Relaxed structures from a DFT study of a free-standing (111) film of 3 cation layers cut from monoclinic (P21/c) ZrO2; bare

They can include metastable forms, forms that only their symmetry keeps from distorting, and reference structures, such as a clean host or a free molecule. Many lattices were held, and may come from another functional. Learned potentials proposed many of the starting structures, and made any amorphous part.

A film (24 O and 12 Zr atoms), relaxed in r2SCAN+rVV10:
36
Lattice="7.3283 0 0 -3.1496 6.743 0 0 0 21.8" pbc="T T F"
O -1.215 6.053 6.979
O 1.72 5.386 7.232
O -0.368 1.2 7.31
O 3.438 2.002 7.491
Zr 1.61 1.01 7.927
Zr 5.207 0.614 7.97
Zr 3.159 4.077 8.219
Zr -0.175 4.816 8.166
O 1.255 3.188 8.566
O 5.239 4.008 8.578
O 0.098 6.596 9.115
O 3.15 5.94 9.2
O 5.425 1.519 9.794
O 1.083 0.923 9.986
O 3.236 3.446 10.179
O -0.201 4.343 10.367
Zr 5.273 3.341 10.651
Zr 1.344 2.907 10.811
Zr 6.571 0.144 10.989
Zr -0.508 6.453 11.149
O -2.362 5.451 11.433
O 1.529 6.348 11.62
O -0.496 2.128 11.814
O 2.49 1.532 12.006
O 1.616 3.854 12.599
O 4.668 3.199 12.685
O -0.473 5.787 13.221
O 3.512 6.607 13.234
Zr 4.942 4.98 13.634
Zr 1.608 5.719 13.581
Zr 2.71 2.439 13.829
Zr 6.307 2.043 13.873
O 4.479 1.05 14.308
O 0.957 1.852 14.49
O 3.046 4.41 14.568
O -1.347 3.742 14.821
